Relaxed structures from a DFT study of Ni(cyclo[C(CHCH3)CHCHCHCH])(EtCp) adsorbed on Al/Ni-terminated NiAl(110)

They can include metastable forms and reference structures, such as a clean host or a free molecule. Learned potentials proposed many of the starting structures, and made any amorphous part.

A slab (Al56C14H17Ni57), relaxed in rev-vdW-DF2 with the first 56 atoms held:
144
Lattice="14.112 0 0 -4.704 11.6418 0 0 0 25" pbc="T T F"
Ni 0 0 6
Ni 7.056 0 6
Al 4.704 0.832 6
Al 11.76 0.832 6
Ni 2.352 1.663 6
Ni 9.408 1.663 6
Al 0 2.495 6
Al 7.056 2.495 6
Ni 4.704 3.326 6
Ni 11.76 3.326 6
Al 2.352 4.158 6
Al 9.408 4.158 6
Ni 0 4.989 6
Ni 7.056 4.989 6
Al -2.352 5.821 6
Al 4.704 5.821 6
Ni 2.352 6.652 6
Ni 9.408 6.652 6
Al 0 7.484 6
Al 7.056 7.484 6
Ni -2.352 8.316 6
Ni 4.704 8.316 6
Al 2.352 9.147 6
Al 9.408 9.147 6
Ni 0 9.979 6
Ni 7.056 9.979 6
Al -2.352 10.81 6
Al 4.704 10.81 6
Ni 3.528 0 8.037
Ni 10.584 0 8.037
Al 1.176 0.832 8.037
Al 8.232 0.832 8.037
Ni 5.88 1.663 8.037
Ni 12.936 1.663 8.037
Al 3.528 2.495 8.037
Al 10.584 2.495 8.037
Ni 1.176 3.326 8.037
Ni 8.232 3.326 8.037
Al -1.176 4.158 8.037
Al 5.88 4.158 8.037
Ni 3.528 4.989 8.037
Ni 10.584 4.989 8.037
Al 1.176 5.821 8.037
Al 8.232 5.821 8.037
Ni -1.176 6.652 8.037
Ni 5.88 6.652 8.037
Al 3.528 7.484 8.037
Al 10.584 7.484 8.037
Ni 1.176 8.316 8.037
Ni 8.232 8.316 8.037
Al -1.176 9.147 8.037
Al 5.88 9.147 8.037
Ni -3.528 9.979 8.037
Ni 3.528 9.979 8.037
Al 1.176 10.81 8.037
Al 8.232 10.81 8.037
Al 11.761 0.808 10.042
Ni 2.36 1.684 10
Ni 9.411 1.656 10.009
Al 7.072 2.506 10.043
Ni 4.711 3.316 10.031
Al 2.364 4.177 10.047
Ni 7.051 4.981 10.044
Ni 9.399 6.624 10.035
Ni 2.335 6.652 10.045
Ni 4.72 8.309 10.03
Al 9.396 9.138 10.041
Al 2.382 9.163 10.013
Ni 7.057 9.959 10.048
Al 4.719 10.815 10.037
Ni -4.684 11.624 10.03
Ni 7.041 0.017 10.062
Al 0.015 2.484 10.065
Ni 11.781 3.315 10.089
Al 9.42 4.151 10.085
Ni -0.003 4.988 10.117
Al 4.701 5.814 10.073
Al 11.748 5.796 10.054
Al -0.017 7.458 10.14
Al 7.054 7.468 10.057
Ni -2.331 8.295 10.071
Al -2.316 10.823 10.128
Al 4.672 0.805 10.159
Ni -0.006 9.981 10.167
Ni 1.34 8.385 11.943
Ni 3.6 9.992 11.946
Ni 12.917 1.589 11.959
Ni 5.961 1.728 11.962
Ni 8.233 3.325 11.999
Ni 1.255 3.351 11.96
Ni 3.523 4.989 12
Ni 5.885 6.647 11.995
Ni 8.184 8.307 11.991
Ni -3.568 9.954 11.963
Ni 5.889 11.6 11.982
Al 1.185 0.853 12.119
Al 10.562 2.428 12.123
Al 3.556 2.486 12.139
Ni 10.584 4.959 12.08
Ni -1.448 6.514 12.14
Al 10.459 7.537 12.084
Al 8.285 0.84 12.16
Al -1.082 4.045 12.205
Al 5.875 4.17 12.211
Al 8.206 5.809 12.185
Al 3.566 7.472 12.185
Al -1.172 9.04 12.199
Al 5.881 9.129 12.211
Al 1.266 10.818 12.21
Al 8.235 10.785 12.195
Al 1.167 5.889 12.25
Ni -1.243 11.529 12.387
Ni -0.011 7.603 13.762
C 11.847 5.229 13.937
H 10.736 5.049 13.975
C 3.099 0.132 14.435
H 5.937 0.613 14.396
C 0.893 11.218 14.439
H 12.524 3.132 14.479
C -1.36 4.199 14.452
C -1.774 6.504 14.485
C -0.514 10.842 14.496
H 3.408 1.161 14.657
H -2.486 7.306 14.693
H -3.306 10.436 14.735
C 1.669 10.119 14.84
H 1.011 0.512 14.922
C -0.549 9.447 14.935
H 2.754 10.107 14.93
H 1.265 3.477 15.084
C -2.912 11.398 15.099
C -0.364 4.811 15.241
C 0.805 9.03 15.164
C -0.635 6.203 15.317
H -1.432 9.03 15.418
H 2.257 5.672 15.811
H 1.146 8.204 15.786
C 0.778 4.079 15.877
H -0.269 6.826 16.131
H -2.766 11.324 16.194
C 1.82 4.974 16.543
H 0.383 3.345 16.602
H 2.64 4.372 16.96
H 1.387 5.562 17.366

A slab (Al56C14H17Ni57), relaxed in rev-vdW-DF2 with the first 56 atoms held:
144
Lattice="14.112 0 0 -4.704 11.6418 0 0 0 25" pbc="T T F"
Ni 0 0 6
Ni 7.056 0 6
Al 4.704 0.832 6
Al 11.76 0.832 6
Ni 2.352 1.663 6
Ni 9.408 1.663 6
Al 0 2.495 6
Al 7.056 2.495 6
Ni 4.704 3.326 6
Ni 11.76 3.326 6
Al 2.352 4.158 6
Al 9.408 4.158 6
Ni 0 4.989 6
Ni 7.056 4.989 6
Al -2.352 5.821 6
Al 4.704 5.821 6
Ni 2.352 6.652 6
Ni 9.408 6.652 6
Al 0 7.484 6
Al 7.056 7.484 6
Ni -2.352 8.316 6
Ni 4.704 8.316 6
Al 2.352 9.147 6
Al 9.408 9.147 6
Ni 0 9.979 6
Ni 7.056 9.979 6
Al -2.352 10.81 6
Al 4.704 10.81 6
Ni 3.528 0 8.037
Ni 10.584 0 8.037
Al 1.176 0.832 8.037
Al 8.232 0.832 8.037
Ni 5.88 1.663 8.037
Ni 12.936 1.663 8.037
Al 3.528 2.495 8.037
Al 10.584 2.495 8.037
Ni 1.176 3.326 8.037
Ni 8.232 3.326 8.037
Al -1.176 4.158 8.037
Al 5.88 4.158 8.037
Ni 3.528 4.989 8.037
Ni 10.584 4.989 8.037
Al 1.176 5.821 8.037
Al 8.232 5.821 8.037
Ni -1.176 6.652 8.037
Ni 5.88 6.652 8.037
Al 3.528 7.484 8.037
Al 10.584 7.484 8.037
Ni 1.176 8.316 8.037
Ni 8.232 8.316 8.037
Al -1.176 9.147 8.037
Al 5.88 9.147 8.037
Ni -3.528 9.979 8.037
Ni 3.528 9.979 8.037
Al 1.176 10.81 8.037
Al 8.232 10.81 8.037
Ni 14.101 0.004 10.048
Al 11.769 0.849 10.044
Ni 2.329 1.664 10.027
Ni 11.79 3.342 10.024
Al 2.344 4.146 10.049
Al 9.445 4.178 10.025
Al -2.34 5.832 10.049
Ni 2.345 6.638 10.008
Al -0.009 7.475 10.041
Ni -2.361 8.313 10.017
Al 9.413 9.161 10.04
Ni 7.063 9.993 10.007
Al -2.37 10.802 10.037
Al 4.677 0.821 10.052
Ni 9.393 1.659 10.085
Al 0.002 2.498 10.068
Al 7.053 2.491 10.061
Ni 4.713 3.331 10.062
Ni 0.007 4.99 10.051
Ni 7.061 4.988 10.113
Al 4.715 5.821 10.09
Ni 9.401 6.666 10.061
Al 7.045 7.473 10.105
Ni 4.702 8.312 10.109
Al 2.357 9.156 10.117
Ni 0.004 9.972 10.079
Al 4.69 10.812 10.087
Ni 2.33 11.63 10.158
Ni 8.329 3.39 11.918
Ni -1.272 11.63 11.946
Ni 10.644 0.07 11.953
Ni 5.814 1.626 11.961
Ni 12.937 1.675 11.993
Ni 1.175 3.325 11.996
Ni 3.479 4.943 11.957
Ni 10.64 5.024 11.973
Ni -1.171 6.642 11.99
Ni 1.094 8.262 11.962
Ni 8.302 8.366 11.956
Ni -3.54 9.995 11.984
Ni 5.848 6.607 12.114
Al 3.453 7.459 12.121
Al -1.236 9.126 12.148
Al 5.953 9.17 12.1
Ni 3.559 10.019 12.106
Al 1.149 0.843 12.207
Al 3.509 2.468 12.188
Al 10.623 2.553 12.155
Al -1.161 4.158 12.21
Al 1.173 5.809 12.212
Al 10.612 7.499 12.177
Al 8.235 10.827 12.209
Al 8.208 0.918 12.272
Al 5.899 4.091 12.263
Al 8.293 5.814 12.252
Al 1.044 10.8 12.351
Ni 7.105 2.575 13.863
H 3.816 9.903 14.05
C 6.277 5.912 14.138
H 5.535 6.735 14.137
C 3.466 10.958 14.14
H 10.162 0.305 14.483
C 9.074 0.373 14.518
C 7.669 6.127 14.509
H 8.155 7.103 14.468
H 1.2 9.412 14.507
C 0.983 10.492 14.499
C 5.914 4.619 14.686
C 2.156 11.296 14.672
H 4.881 4.295 14.82
H 4.118 0.264 15.012
H -1.108 10.215 15.021
H 10.085 4.244 15.075
C 8.33 1.381 15.196
H 10.414 6.718 15.151
C 6.956 0.955 15.262
C 8.127 5.027 15.255
C -0.265 10.881 15.259
C 7.044 4.092 15.386
H 8.805 2.153 15.797
C 9.503 4.846 15.806
H 6.189 1.357 15.925
C 10.258 6.147 16.079
H 6.976 3.394 16.22
H -0.094 10.83 16.35
H 11.252 5.938 16.499
H 9.447 4.237 16.725
H 9.71 6.788 16.787

A slab (Al56C14H17Ni57), relaxed in rev-vdW-DF2 with the first 56 atoms held:
144
Lattice="14.112 0 0 -4.704 11.6418 0 0 0 25" pbc="T T F"
Ni 0 0 6
Ni 7.056 0 6
Al 4.704 0.832 6
Al 11.76 0.832 6
Ni 2.352 1.663 6
Ni 9.408 1.663 6
Al 0 2.495 6
Al 7.056 2.495 6
Ni 4.704 3.326 6
Ni 11.76 3.326 6
Al 2.352 4.158 6
Al 9.408 4.158 6
Ni 0 4.989 6
Ni 7.056 4.989 6
Al -2.352 5.821 6
Al 4.704 5.821 6
Ni 2.352 6.652 6
Ni 9.408 6.652 6
Al 0 7.484 6
Al 7.056 7.484 6
Ni -2.352 8.316 6
Ni 4.704 8.316 6
Al 2.352 9.147 6
Al 9.408 9.147 6
Ni 0 9.979 6
Ni 7.056 9.979 6
Al -2.352 10.81 6
Al 4.704 10.81 6
Ni 3.528 0 8.037
Ni 10.584 0 8.037
Al 1.176 0.832 8.037
Al 8.232 0.832 8.037
Ni 5.88 1.663 8.037
Ni 12.936 1.663 8.037
Al 3.528 2.495 8.037
Al 10.584 2.495 8.037
Ni 1.176 3.326 8.037
Ni 8.232 3.326 8.037
Al -1.176 4.158 8.037
Al 5.88 4.158 8.037
Ni 3.528 4.989 8.037
Ni 10.584 4.989 8.037
Al 1.176 5.821 8.037
Al 8.232 5.821 8.037
Ni -1.176 6.652 8.037
Ni 5.88 6.652 8.037
Al 3.528 7.484 8.037
Al 10.584 7.484 8.037
Ni 1.176 8.316 8.037
Ni 8.232 8.316 8.037
Al -1.176 9.147 8.037
Al 5.88 9.147 8.037
Ni -3.528 9.979 8.037
Ni 3.528 9.979 8.037
Al 1.176 10.81 8.037
Al 8.232 10.81 8.037
Ni 9.417 1.698 10.027
Ni 11.755 3.331 10.045
Ni -0.02 4.959 10.024
Ni 9.387 6.661 10.046
Al -0.04 7.454 10.013
Al 9.398 9.138 10.047
Ni 7.087 9.991 10.016
Al 4.733 10.845 10.024
Ni 9.408 11.631 10.029
Ni 7.038 0.014 10.095
Al 4.72 0.829 10.128
Al 11.77 0.844 10.057
Ni 2.368 1.629 10.051
Al -0.002 2.481 10.053
Al 7.051 2.496 10.092
Ni 4.718 3.325 10.056
Al 2.349 4.157 10.069
Al 9.407 4.18 10.051
Ni 7.045 5.008 10.055
Al 4.698 5.832 10.098
Al 11.741 5.82 10.058
Ni 2.364 6.655 10.084
Al 7.032 7.48 10.113
Ni -2.369 8.322 10.052
Ni 4.695 8.332 10.077
Al 2.355 9.161 10.079
Ni -0.007 9.983 10.148
Al -2.344 10.804 10.091
Ni 1.036 8.195 11.93
Ni 10.627 0.051 11.987
Ni 12.922 1.67 11.994
Ni 1.134 3.295 11.987
Ni 8.29 3.389 11.979
Ni 10.582 4.999 11.998
Ni -1.218 6.62 11.985
Ni 8.256 8.341 12.003
Ni -3.583 9.942 11.966
Ni 3.681 10.105 11.975
Al 1.137 0.822 12.139
Al 8.288 0.887 12.134
Al 3.487 2.522 12.073
Al 5.917 4.137 12.103
Ni 3.483 4.993 12.053
Al 1.115 5.78 12.146
Ni 5.801 6.688 12.138
Al 5.957 9.223 12.108
Ni -1.182 11.602 12.107
Ni 5.902 1.647 12.2
Al 10.594 2.519 12.215
Al -1.193 4.151 12.207
Al 8.223 5.853 12.204
Al 10.568 7.469 12.21
Al 3.487 7.594 12.177
Al 1.281 10.696 12.216
Al 8.242 10.831 12.218
Al -1.219 9.085 12.253
Ni 2.362 9.035 13.761
C 4.549 6.877 14.091
H 5.638 6.655 14.16
C -1.041 11.523 14.216
C 5.097 0.103 14.348
C 5.76 1.404 14.264
H 3.752 4.77 14.295
C 3.576 5.842 14.431
H 2.968 0.68 14.492
H 5.044 2.198 14.531
C -1.293 10.153 14.647
C 4.03 8.112 14.703
C 0.987 10.485 14.747
H 7.809 0.82 14.801
H -2.286 9.734 14.806
H 1.69 3.687 14.912
H 4.668 8.977 14.895
H 7.476 2.551 14.951
C -0.089 9.557 15.002
C 7.033 1.554 15.083
H 0.475 5.869 15.06
C 2.539 6.391 15.197
H 1.966 10.464 15.251
C 2.828 7.783 15.406
H 0.028 8.538 15.366
C 1.339 5.677 15.734
C 1.516 4.166 15.889
H 6.822 1.404 16.159
H 2.388 8.363 16.221
H 0.612 3.71 16.317
H 2.367 3.932 16.548
H 1.057 6.133 16.699

A slab (Al56C14H17Ni57), relaxed in rev-vdW-DF2 with the first 56 atoms held:
144
Lattice="14.112 0 0 -4.704 11.6418 0 0 0 25" pbc="T T F"
Ni 0 0 6
Ni 7.056 0 6
Al 4.704 0.832 6
Al 11.76 0.832 6
Ni 2.352 1.663 6
Ni 9.408 1.663 6
Al 0 2.495 6
Al 7.056 2.495 6
Ni 4.704 3.326 6
Ni 11.76 3.326 6
Al 2.352 4.158 6
Al 9.408 4.158 6
Ni 0 4.989 6
Ni 7.056 4.989 6
Al -2.352 5.821 6
Al 4.704 5.821 6
Ni 2.352 6.652 6
Ni 9.408 6.652 6
Al 0 7.484 6
Al 7.056 7.484 6
Ni -2.352 8.316 6
Ni 4.704 8.316 6
Al 2.352 9.147 6
Al 9.408 9.147 6
Ni 0 9.979 6
Ni 7.056 9.979 6
Al -2.352 10.81 6
Al 4.704 10.81 6
Ni 3.528 0 8.037
Ni 10.584 0 8.037
Al 1.176 0.832 8.037
Al 8.232 0.832 8.037
Ni 5.88 1.663 8.037
Ni 12.936 1.663 8.037
Al 3.528 2.495 8.037
Al 10.584 2.495 8.037
Ni 1.176 3.326 8.037
Ni 8.232 3.326 8.037
Al -1.176 4.158 8.037
Al 5.88 4.158 8.037
Ni 3.528 4.989 8.037
Ni 10.584 4.989 8.037
Al 1.176 5.821 8.037
Al 8.232 5.821 8.037
Ni -1.176 6.652 8.037
Ni 5.88 6.652 8.037
Al 3.528 7.484 8.037
Al 10.584 7.484 8.037
Ni 1.176 8.316 8.037
Ni 8.232 8.316 8.037
Al -1.176 9.147 8.037
Al 5.88 9.147 8.037
Ni -3.528 9.979 8.037
Ni 3.528 9.979 8.037
Al 1.176 10.81 8.037
Al 8.232 10.81 8.037
Al 4.703 0.827 10.044
Ni 4.72 3.328 10.025
Al 9.413 4.142 10.039
Ni 7.064 4.979 10.039
Al 4.708 5.814 10.037
Ni 2.363 6.652 10.002
Ni 9.411 6.652 10.027
Al 0.015 7.489 10.046
Ni -2.344 8.318 10.021
Al 9.409 9.157 10.044
Ni -0.001 9.977 10.036
Ni 2.34 11.621 10.042
Ni 14.094 0.02 10.079
Al 11.722 0.801 10.107
Ni 9.426 1.642 10.075
Ni 2.337 1.653 10.093
Al 0.042 2.519 10.058
Al 7.055 2.497 10.06
Ni 11.781 3.324 10.084
Al 2.354 4.156 10.08
Ni -0.016 4.967 10.141
Al -2.35 5.822 10.08
Al 7.067 7.47 10.065
Ni 4.723 8.317 10.084
Al 2.365 9.148 10.093
Ni 7.036 9.976 10.105
Al -2.361 10.806 10.066
Al 4.686 10.792 10.056
Ni 12.969 1.739 11.897
Ni 3.525 0.007 11.969
Ni 5.848 1.654 11.985
Ni 8.269 3.35 11.988
Ni 3.578 4.992 11.976
Ni 10.521 4.962 11.963
Ni 5.863 6.602 11.966
Ni -1.132 6.71 11.962
Ni 1.167 8.327 11.996
Ni 8.278 8.32 11.97
Ni -3.54 9.964 11.978
Al 8.131 0.908 12.08
Al 3.577 2.506 12.11
Ni 1.214 3.31 12.101
Al 1.232 5.856 12.12
Al 3.503 7.446 12.132
Ni 3.542 9.991 12.094
Ni 5.661 11.52 12.128
Al 10.608 2.438 12.209
Al 5.909 4.138 12.201
Al 8.225 5.832 12.185
Al 10.608 7.47 12.159
Al 5.946 9.044 12.23
Al -1.187 9.166 12.199
Al 1.145 10.809 12.184
Al 8.222 10.833 12.186
Al 1.172 0.788 12.324
Al -1.23 4.232 12.353
Ni 11.906 0.744 13.793
C 4.834 10.267 13.925
H 3.712 10.159 13.984
C 1.036 2.913 14.204
H 1.799 3.659 14.448
C 1.283 1.494 14.531
C -1.034 4.432 14.49
H -0.359 5.298 14.548
C 5.396 11.537 14.468
H 9.433 0.745 14.639
C -0.351 3.174 14.568
H 5.332 8.145 14.562
C 5.623 9.197 14.554
H 2.274 1.075 14.712
H 8.521 7.805 14.829
C 13.173 1.933 15.014
H 11.027 3.875 14.997
C 0.1 0.953 15.069
H 11.361 5.607 15.086
H 9.357 9.305 15.242
C 11.796 4.615 15.276
C 6.57 9.755 15.421
C 6.442 11.174 15.396
H 9.413 11.59 15.477
H 12.294 1.947 15.665
C 8.761 8.482 15.664
H 11.485 0.141 16.236
C 7.479 8.992 16.336
H 11.976 4.519 16.362
H 9.388 7.933 16.384
H 6.928 8.13 16.749
H 7.743 9.637 17.191

A slab (Al56C14H17Ni57), relaxed in rev-vdW-DF2 with the first 56 atoms held:
144
Lattice="14.112 0 0 -4.704 11.6418 0 0 0 25" pbc="T T F"
Ni 0 0 6
Ni 7.056 0 6
Al 4.704 0.832 6
Al 11.76 0.832 6
Ni 2.352 1.663 6
Ni 9.408 1.663 6
Al 0 2.495 6
Al 7.056 2.495 6
Ni 4.704 3.326 6
Ni 11.76 3.326 6
Al 2.352 4.158 6
Al 9.408 4.158 6
Ni 0 4.989 6
Ni 7.056 4.989 6
Al -2.352 5.821 6
Al 4.704 5.821 6
Ni 2.352 6.652 6
Ni 9.408 6.652 6
Al 0 7.484 6
Al 7.056 7.484 6
Ni -2.352 8.316 6
Ni 4.704 8.316 6
Al 2.352 9.147 6
Al 9.408 9.147 6
Ni 0 9.979 6
Ni 7.056 9.979 6
Al -2.352 10.81 6
Al 4.704 10.81 6
Ni 3.528 0 8.037
Ni 10.584 0 8.037
Al 1.176 0.832 8.037
Al 8.232 0.832 8.037
Ni 5.88 1.663 8.037
Ni 12.936 1.663 8.037
Al 3.528 2.495 8.037
Al 10.584 2.495 8.037
Ni 1.176 3.326 8.037
Ni 8.232 3.326 8.037
Al -1.176 4.158 8.037
Al 5.88 4.158 8.037
Ni 3.528 4.989 8.037
Ni 10.584 4.989 8.037
Al 1.176 5.821 8.037
Al 8.232 5.821 8.037
Ni -1.176 6.652 8.037
Ni 5.88 6.652 8.037
Al 3.528 7.484 8.037
Al 10.584 7.484 8.037
Ni 1.176 8.316 8.037
Ni 8.232 8.316 8.037
Al -1.176 9.147 8.037
Al 5.88 9.147 8.037
Ni -3.528 9.979 8.037
Ni 3.528 9.979 8.037
Al 1.176 10.81 8.037
Al 8.232 10.81 8.037
Ni 0.004 0.001 10.042
Ni 7.058 0.011 10.037
Ni 2.344 1.661 10.039
Al 7.054 2.502 10.049
Ni 11.779 3.328 10.03
Al 9.428 4.159 10.045
Ni -0.002 4.968 10.021
Ni 9.432 6.672 10.021
Al -0.024 7.467 10.026
Ni -2.363 8.314 10.045
Al 9.42 9.163 10.044
Ni -0.027 9.97 10.027
Al 4.695 0.825 10.061
Al 11.76 0.823 10.081
Ni 9.412 1.656 10.063
Al -0.006 2.48 10.051
Ni 4.678 3.338 10.073
Al 2.358 4.159 10.102
Ni 7.05 5.028 10.069
Al -2.346 5.818 10.056
Ni 2.366 6.641 10.105
Al 7.066 7.496 10.055
Al 2.345 9.16 10.075
Ni 7.05 9.97 10.078
Al -2.359 10.811 10.073
Al 4.717 10.806 10.054
Al 4.692 5.824 10.17
Ni 4.72 8.3 10.197
Ni 1.033 8.291 11.94
Ni 10.592 0.001 12.036
Ni 5.872 1.656 11.986
Ni 12.956 1.66 12
Ni 1.123 3.268 11.977
Ni 8.274 3.309 11.964
Ni 10.645 4.983 11.988
Ni -1.2 6.651 11.987
Ni 8.302 8.341 11.954
Ni -3.54 9.97 12.002
Ni 3.529 10.096 11.991
Ni -1.186 11.621 12.002
Al 10.622 2.509 12.138
Al 5.946 4.107 12.091
Al 1.099 5.799 12.108
Al 8.367 5.781 12.1
Ni 6.093 6.65 12.107
Al 1.159 10.798 12.138
Al 1.175 0.809 12.218
Al 8.216 0.848 12.181
Al 3.515 2.434 12.162
Al -1.167 4.147 12.211
Ni 3.444 4.886 12.231
Al 10.598 7.48 12.213
Al 3.37 7.604 12.161
Al -1.218 9.149 12.213
Al 8.249 10.818 12.189
Al 5.885 9.171 12.288
C 5.646 6.03 14.014
C 6.115 7.399 14.021
C 4.183 6.028 14.169
C 3.741 7.435 14.172
Ni 4.789 10.323 14.155
C 3.417 4.862 14.379
H 6.235 5.213 14.445
H 7.113 7.634 14.399
H 8.695 1.656 14.474
C 4.964 8.299 14.452
H 4.015 3.973 14.618
H 2.824 7.683 14.716
H 6.271 0.471 14.832
H 1.478 5.777 14.822
C 9.017 0.723 14.942
H 11.264 0.908 14.879
H 1.497 4.007 14.924
H 1.403 9.586 15.002
C 2.095 4.911 15.111
C 10.383 0.368 15.215
H 5.116 8.4 15.538
C 3.437 11.452 15.616
C 1.947 11.569 15.717
C 1.209 10.24 15.868
H 0.123 10.402 15.928
C 5.655 10.85 16.015
H 2.272 4.984 16.201
C 4.272 10.503 16.246
H 6.522 10.319 16.404
H 6.415 0.577 16.582
H 1.519 9.702 16.777
H 3.925 9.656 16.834
